Relaxed surfaces of K2BiIrO6 (Fm-3m)

Miller indices refer to the conventional cell with roughly a = 8.1 Å. A slab's termination, or an adsorbate's site, needn't be the most stable one. Unless it was free, the lattice is the bulk crystal's, which may come from another functional.

A (111) slab (6 Bi, 6 Ir, 12 K and 36 O atoms, net moment 12 μB), relaxed in r2SCAN with the first 22 atoms held:
60
Lattice="5.9309 0 0 0 10.2725 0 0 0 30.0876" pbc="T T F"
Bi 2.965 1.712 12.623
Bi 0 6.848 12.623
K 0 0 13.833
K 2.965 5.136 13.833
O 1.342 2.649 13.948
O 4.589 2.649 13.948
O 0 4.974 13.948
O 1.623 7.786 13.948
O 4.307 7.786 13.948
O 2.965 10.11 13.948
Ir 0 3.424 15.044
Ir 2.965 8.56 15.044
O 0 1.875 16.14
O 1.342 4.199 16.14
O 4.589 4.199 16.14
O 2.965 7.011 16.14
O 1.623 9.335 16.14
O 4.307 9.335 16.14
K 2.965 1.712 16.254
K 0 6.848 16.254
Bi 0 0 17.465
Bi 2.965 5.136 17.465
Bi 0 3.381 7.999
O 1.52 4.376 8.927
O 4.411 4.376 8.927
K 0 6.955 9.029
K 2.965 1.454 9.11
O 0 1.679 9.13
O 2.965 6.504 9.062
O 1.346 9.592 9.215
O 4.585 9.592 9.215
Ir 2.965 5.106 10.169
Ir 0 10.224 10.214
O 2.965 3.393 10.913
O 1.646 5.741 11.316
O 4.285 5.741 11.316
O 0 8.607 11.275
K 2.965 8.565 11.318
O 1.293 0.761 11.4
O 4.637 0.761 11.4
K 0 3.351 11.474
K 0 3.497 18.613
O 1.293 6.087 18.687
O 4.637 6.087 18.687
O 1.646 1.107 18.772
O 4.285 1.107 18.772
O 0 8.514 18.812
K 2.965 8.555 18.77
O 2.965 3.456 19.175
Ir 2.965 1.743 19.919
Ir 0 6.897 19.874
O 1.346 7.529 20.873
O 4.585 7.529 20.873
O 2.965 0.345 21.025
O 0 5.169 20.957
K 2.965 5.394 20.977
K 0 10.166 21.058
O 1.52 2.472 21.16
O 4.411 2.472 21.16
Bi 0 3.467 22.088

A (111) slab (3 Bi, 3 Ir, 6 K and 18 O atoms, net moment 5.8 μB), relaxed in r2SCAN with the first 10 atoms held:
30
Lattice="5.9309 0 0 -2.9654 5.1363 0 0 0 28.8769" pbc="T T F"
Bi 2.965 1.712 12.623
K 0 0 13.833
O -1.342 2.649 13.948
O 1.342 2.649 13.948
O 0 4.974 13.948
Ir 0 3.424 15.044
O 0 1.875 16.14
O -1.342 4.199 16.14
O 1.342 4.199 16.14
K 2.965 1.712 16.254
Bi 0 3.424 7.926
O 0 1.613 8.885
O -1.569 4.33 8.885
O 1.569 4.33 8.885
K 2.965 1.712 9.139
Ir 0 0 10.111
O 1.356 0.783 11.125
O 4.575 0.783 11.125
O 2.965 3.571 11.125
K 0 3.424 11.512
Bi 0 0 17.483
O 1.656 0.956 18.699
O 4.275 0.956 18.699
O 2.965 3.224 18.699
K 0 3.424 18.727
Ir 2.965 1.712 19.922
O 2.965 0.173 20.831
O 1.633 2.481 20.831
O 4.298 2.481 20.831
K 0 0 21.035

A (210) slab (6 Bi, 6 Ir, 12 K and 36 O atoms, net moment 12 μB), relaxed in r2SCAN with the first 24 atoms held:
60
Lattice="8.3875 0 0 -4.1937 9.3775 0 0 0 26.813" pbc="T T F"
O 0 1.698 11.442
K -2.097 6.564 11.531
K 2.097 6.564 11.531
O 4.194 2.053 11.62
O 4.194 8.529 12.291
Bi 0 3.751 12.469
O 2.296 3.751 12.469
Ir 4.194 3.751 12.469
O 6.092 3.751 12.469
O 0 8.351 12.647
O 4.194 5.449 13.318
K 2.097 0.938 13.406
K 6.291 0.938 13.406
O 0 5.804 13.495
O 4.194 2.902 14.166
O -1.898 7.502 14.344
Ir 0 7.502 14.344
O 1.898 7.502 14.344
Bi 4.194 7.502 14.344
O 0 2.724 14.522
O 0 9.2 15.193
K -2.097 4.689 15.282
K 2.097 4.689 15.282
O 0 0.178 15.371
O -0.257 4.9 7.147
K 2.147 8.697 7.821
O 1.877 5.776 8.455
O 4.537 1.282 8.723
Ir 0.026 5.688 8.67
Bi 4.379 5.723 8.844
O -0.073 7.462 8.832
O -0.135 0.831 8.962
O -1.878 5.559 9.109
K 2.176 2.759 9.576
K 6.4 2.844 9.713
O 4.042 7.576 9.656
O 0.285 4.689 10.172
Bi 4.257 0.185 10.382
Ir 8.368 0.014 10.56
O 4.124 4.648 10.606
O -2.394 9.247 10.601
O 2.278 9.262 10.717
O 1.916 1.991 16.096
O 6.588 2.006 16.212
O 0.07 6.605 16.207
Ir 0.019 1.862 16.253
Bi 4.131 1.691 16.431
O 3.909 6.564 16.641
K -2.206 8.409 17.1
O 0.151 3.677 17.157
K 2.018 8.494 17.237
O -2.316 5.694 17.704
O 0.135 1.045 17.851
O 4.267 3.791 17.981
Bi -0.185 5.53 17.969
O 3.851 0.594 18.09
Ir 4.168 5.565 18.143
O 2.317 5.477 18.358
K 2.047 2.556 18.992
O 4.451 6.353 19.666

A (110) slab (4 Bi, 4 Ir, 8 K and 24 O atoms, net moment 8 μB), relaxed in r2SCAN with the first 16 atoms held:
40
Lattice="5.9309 0 0 0 8.3875 0 0 0 27.1403" pbc="T T F"
Bi 2.965 0 12.087
K 0 2.097 12.087
O 2.965 2.296 12.087
Ir 2.965 4.194 12.087
O 2.965 6.092 12.087
K 0 6.291 12.087
O 1.623 4.194 13.429
O 4.307 4.194 13.429
O 1.342 0 13.711
O 4.589 0 13.711
Ir 0 0 15.053
O 0 1.898 15.053
K 2.965 2.097 15.053
Bi 0 4.194 15.053
K 2.965 6.291 15.053
O 0 6.49 15.053
O 1.385 0 8.039
O 4.545 0 8.039
Ir 0 0 9.142
O 0 1.931 9.235
K 2.965 1.917 9.245
O 0 6.456 9.235
K 2.965 6.471 9.245
Bi 0 4.194 9.276
O 1.284 0 10.621
O 4.647 0 10.621
O 1.602 4.194 10.588
O 4.329 4.194 10.588
O 1.682 4.194 16.519
O 4.249 4.194 16.519
O 1.363 0 16.553
O 4.568 0 16.553
Bi 2.965 0 17.865
K 0 2.277 17.895
O 2.965 2.262 17.905
K 0 6.11 17.895
O 2.965 6.125 17.905
Ir 2.965 4.194 17.998
O 1.58 4.194 19.101
O 4.351 4.194 19.101

A (100) slab (6 Bi, 6 Ir, 12 K and 36 O atoms, net moment 12 μB), relaxed in r2SCAN with the first 24 atoms held:
60
Lattice="8.3875 0 0 0 8.3875 0 0 0 28.1412" pbc="T T F"
K 2.097 2.097 11.974
K 6.291 2.097 11.974
K 2.097 6.291 11.974
K 6.291 6.291 11.974
O 4.194 0 12.173
O 0 4.194 12.173
Bi 0 0 14.071
O 2.296 0 14.071
Ir 4.194 0 14.071
O 6.092 0 14.071
O 4.194 1.898 14.071
O 0 2.296 14.071
Ir 0 4.194 14.071
O 1.898 4.194 14.071
Bi 4.194 4.194 14.071
O 6.49 4.194 14.071
O 0 6.092 14.071
O 4.194 6.49 14.071
O 4.194 0 15.969
O 0 4.194 15.969
K 2.097 2.097 16.167
K 6.291 2.097 16.167
K 2.097 6.291 16.167
K 6.291 6.291 16.167
O 8.173 0 8.2
K 6.291 2.097 8.179
O 4.408 4.194 8.2
K 6.291 6.291 8.179
O 6.266 0 9.838
O 6.315 4.194 9.838
Ir 8.349 0 9.978
O 8.286 1.919 10.027
O 4.295 2.274 10.027
Ir 4.232 4.194 9.978
O 4.295 6.113 10.027
O 8.286 6.468 10.027
Bi 4.187 0 10.066
Bi 0.007 4.194 10.066
O 1.749 0 10.263
O 2.445 4.194 10.263
O 7.975 0 11.83
O 4.606 4.194 11.83
O 7.975 0 16.311
O 4.606 4.194 16.311
O 1.749 0 17.878
O 2.445 4.194 17.878
Bi 4.187 0 18.075
O 8.286 1.919 18.114
O 4.295 2.274 18.114
Bi 0.007 4.194 18.075
O 4.295 6.113 18.114
O 8.286 6.468 18.114
Ir 8.349 0 18.164
Ir 4.232 4.194 18.164
O 6.266 0 18.303
O 6.315 4.194 18.303
O 8.173 0 19.941
O 4.408 4.194 19.941
K 6.291 2.097 19.962
K 6.291 6.291 19.962

A (331) slab (6 Bi, 6 Ir, 12 K and 36 O atoms, net moment 12 μB), relaxed in r2SCAN with the first 21 atoms held:
60
Lattice="5.9309 0 0 2.9654 12.926 0 0 0 27.7936" pbc="T T F"
Bi 2.965 2.041 11.973
O 1.623 6.431 12.317
O 4.307 6.431 12.317
K 0 0 12.454
O 5.931 12.732 12.499
Ir 5.931 10.885 12.935
K 2.965 8.844 13.416
O 5.931 9.038 13.37
O 1.342 2.413 13.553
O 4.589 2.413 13.553
Bi 5.931 6.803 13.897
O 4.589 11.193 14.241
O 7.273 11.193 14.241
O 5.931 4.569 14.423
K 2.965 4.762 14.378
Ir 5.931 2.721 14.859
K 2.965 0.68 15.34
O 5.931 0.874 15.294
O 4.307 7.176 15.477
O 7.554 7.176 15.477
Bi 2.965 11.565 15.821
O 1.394 1.024 8.08
O 4.537 1.024 8.08
O 5.931 3.165 8.73
K 2.965 3.449 8.652
Ir 5.931 1.411 9.095
O 2.965 12.405 9.679
K 5.931 12.439 9.682
O 1.645 5.845 9.777
O 4.286 5.845 9.777
Bi 2.965 10.342 10.173
O 1.278 1.665 10.56
O 4.653 1.665 10.56
K 5.931 7.983 10.637
O 2.965 8 10.688
Ir 2.965 6.138 10.948
K 5.931 4.119 11.41
O 2.965 4.284 11.478
O 4.567 10.528 11.486
O 7.295 10.528 11.486
K 5.931 9.585 16.212
O 1.368 3.061 16.32
O 4.563 3.061 16.32
O 2.965 9.291 16.52
Ir 2.965 7.431 16.775
K 5.931 5.512 17.036
O 2.965 5.553 17.166
O 4.648 11.893 17.251
O 7.213 11.893 17.251
Bi 2.965 3.373 17.601
K 5.931 1.128 18.178
O 2.965 1.171 18.244
O 4.376 7.651 18.203
O 7.486 7.651 18.203
Ir 5.931 12.247 18.682
O 5.931 10.208 19.03
K 2.965 10.326 19.049
Bi 5.931 8.215 19.427
O 4.551 12.402 19.786
O 7.311 12.402 19.786
